Relaxed structures: Fm-3m CaF2(110) on P21/m PbTi3O7(100)

2 cells of CaF2(110) on 1 of PbTi3O7(100), with [1-10] along [010]; the film is strained by −0.8% and −1.2% in the plane and +0.9% along its normal. The learned potential PET-MAD placed the film on the substrate, for up to three pairs of terminations. DFT then relaxed up to 6 Å on each side of the interface, with the rest of the substrate held and the rest of the film rigid, and the same atoms of each slab alone.

The interface (20 Ca, 40 F, 42 O, 6 Pb and 18 Ti atoms), relaxed in r2SCAN+rVV10:
126
Lattice="3.8079 0 0 0 10.7219 0 0 0 51.84" pbc="T T F"
Pb 2.676 4.617 6.786
O 1.058 6.358 7.131
O 0.904 3.631 7.787
O 0.967 9.135 8.224
O 2.85 0.628 8.35
Ti 2.87 9.646 8.592
Ti 0.983 7.157 8.679
O 2.878 7.548 9.045
Ti 0.921 3.531 9.612
O 0.952 5.494 9.67
O 2.834 3.2 9.755
O 0.935 1.581 10.107
Ti 2.84 1.295 10.248
O 2.861 9.925 10.431
O 0.963 7.807 10.977
Ti 2.865 8.136 11.293
O 0.942 3.971 11.637
Ti 0.963 5.779 11.61
O 2.862 6.202 11.627
O 2.846 1.447 12.109
O 2.856 8.655 12.969
Pb 0.952 0.259 13.212
Pb 2.856 3.487 13.303
O 0.952 5.813 13.546
O 0.952 2.308 14.342
O 0.952 8.257 14.928
Ti 2.856 8.668 14.908
O 2.856 10.488 14.883
Ti 0.952 6.254 15.26
O 2.856 6.673 15.582
O 0.952 4.526 16.083
Ti 0.952 2.537 16.182
O 2.856 2.223 16.346
O 0.952 0.587 16.687
Ti 2.856 0.273 16.851
O 2.856 9.005 16.95
O 0.952 6.858 17.451
Ti 2.856 7.278 17.773
Ti 0.952 4.864 18.125
O 2.856 5.274 18.105
O 0.952 3.043 18.15
O 2.856 0.502 18.691
O 2.856 7.719 19.487
Pb 0.952 10.045 19.73
Pb 2.856 2.55 19.821
O 0.952 4.876 20.064
O 0.952 1.386 20.907
O 0.952 7.317 21.442
Ti 2.857 7.785 21.432
O 2.856 9.582 21.396
Ti 0.952 5.329 21.763
O 2.856 5.707 22.061
Ti 0.953 1.616 22.746
O 0.952 3.594 22.675
O 2.856 1.292 22.9
O 0.952 10.375 23.25
O 2.856 8.071 23.409
Ti 2.856 10.117 23.438
O 0.952 5.918 23.906
Ti 2.856 6.234 24.158
O 0.952 2.12 24.736
Ti 0.952 3.823 24.692
O 2.856 4.339 24.763
O 2.856 10.132 25.26
Pb 0.952 8.534 25.589
O 2.856 6.926 25.771
F 0.952 4.377 26.68
Ca 2.856 0.385 27.45
Ca 2.856 5.592 27.534
F 0.952 1.641 27.624
F 0.952 9.713 27.645
F 0.952 6.835 27.771
F 2.856 4.16 29.311
F 2.856 1.513 29.548
Ca 0.952 2.785 29.529
Ca 0.952 8.255 29.524
F 2.856 9.594 29.491
F 2.856 6.874 29.578
Ca 2.856 0.153 31.435
F 0.952 4.187 31.379
Ca 2.856 5.555 31.429
F 0.952 1.519 31.453
F 0.952 6.875 31.47
F 0.952 9.554 31.462
F 2.856 1.505 33.37
Ca 0.952 2.852 33.37
F 2.856 4.198 33.37
F 2.856 6.866 33.37
Ca 0.952 8.213 33.37
F 2.856 9.559 33.37
Ca 2.856 0.172 35.306
F 0.952 1.518 35.306
F 0.952 4.185 35.306
Ca 2.856 5.532 35.306
F 0.952 6.879 35.306
F 0.952 9.546 35.306
F 2.856 1.505 37.242
Ca 0.952 2.852 37.242
F 2.856 4.198 37.242
F 2.856 6.866 37.242
Ca 0.952 8.213 37.242
F 2.856 9.559 37.242
Ca 2.856 0.172 39.178
F 0.952 1.518 39.178
F 0.952 4.185 39.177
Ca 2.856 5.532 39.178
F 0.952 6.879 39.178
F 0.952 9.546 39.177
F 2.857 1.501 41.125
Ca 0.953 2.851 41.093
F 2.857 4.2 41.124
F 2.857 6.862 41.125
Ca 0.953 8.212 41.093
F 2.857 9.561 41.124
F 0.954 1.511 43.029
F 0.954 4.191 43.028
F 0.954 6.872 43.029
F 0.954 9.552 43.028
Ca 2.857 0.17 43.127
Ca 2.857 5.531 43.127
Ca 0.955 2.849 44.825
Ca 0.955 8.21 44.825
F 2.859 1.564 45.01
F 2.86 4.133 45.002
F 2.859 6.925 45.01
F 2.86 9.494 45.002

The strained slab of Fm-3m CaF2(110) alone (20 Ca and 40 F atoms), relaxed in r2SCAN+rVV10:
60
Lattice="3.8079 0 0 0 10.7219 0 0 0 30.72" pbc="T T F"
F 0.953 1.476 6.652
F 0.953 4.259 6.651
F 0.953 6.837 6.652
F 0.953 9.62 6.651
Ca 2.857 0.187 6.815
Ca 2.857 5.548 6.815
Ca 0.953 2.868 8.522
Ca 0.953 8.229 8.521
F 2.857 1.527 8.617
F 2.857 4.208 8.617
F 2.857 6.888 8.617
F 2.857 9.569 8.616
Ca 2.857 0.187 10.55
F 0.953 1.535 10.518
F 0.952 4.2 10.518
Ca 2.857 5.548 10.55
F 0.953 6.896 10.518
F 0.952 9.561 10.518
F 2.856 1.52 12.457
Ca 0.952 2.868 12.457
F 2.856 4.214 12.457
F 2.856 6.881 12.457
Ca 0.952 8.228 12.457
F 2.856 9.575 12.457
Ca 2.856 0.187 14.393
F 0.952 1.534 14.393
F 0.952 4.201 14.393
Ca 2.856 5.548 14.393
F 0.952 6.894 14.393
F 0.952 9.562 14.393
F 2.856 1.52 16.329
Ca 0.952 2.868 16.329
F 2.856 4.214 16.329
F 2.856 6.881 16.329
Ca 0.952 8.228 16.329
F 2.856 9.575 16.329
Ca 2.856 0.187 18.265
F 0.952 1.534 18.265
F 0.952 4.201 18.265
Ca 2.856 5.548 18.265
F 0.952 6.894 18.265
F 0.952 9.562 18.265
F 2.857 1.517 20.212
Ca 0.953 2.867 20.181
F 2.857 4.215 20.212
F 2.857 6.878 20.212
Ca 0.953 8.228 20.181
F 2.857 9.576 20.212
F 0.954 1.526 22.116
F 0.954 4.206 22.115
F 0.954 6.887 22.116
F 0.954 9.567 22.115
Ca 2.857 0.185 22.214
Ca 2.857 5.546 22.214
Ca 0.955 2.865 23.912
Ca 0.955 8.226 23.912
F 2.859 1.58 24.097
F 2.86 4.149 24.089
F 2.859 6.941 24.097
F 2.86 9.51 24.089
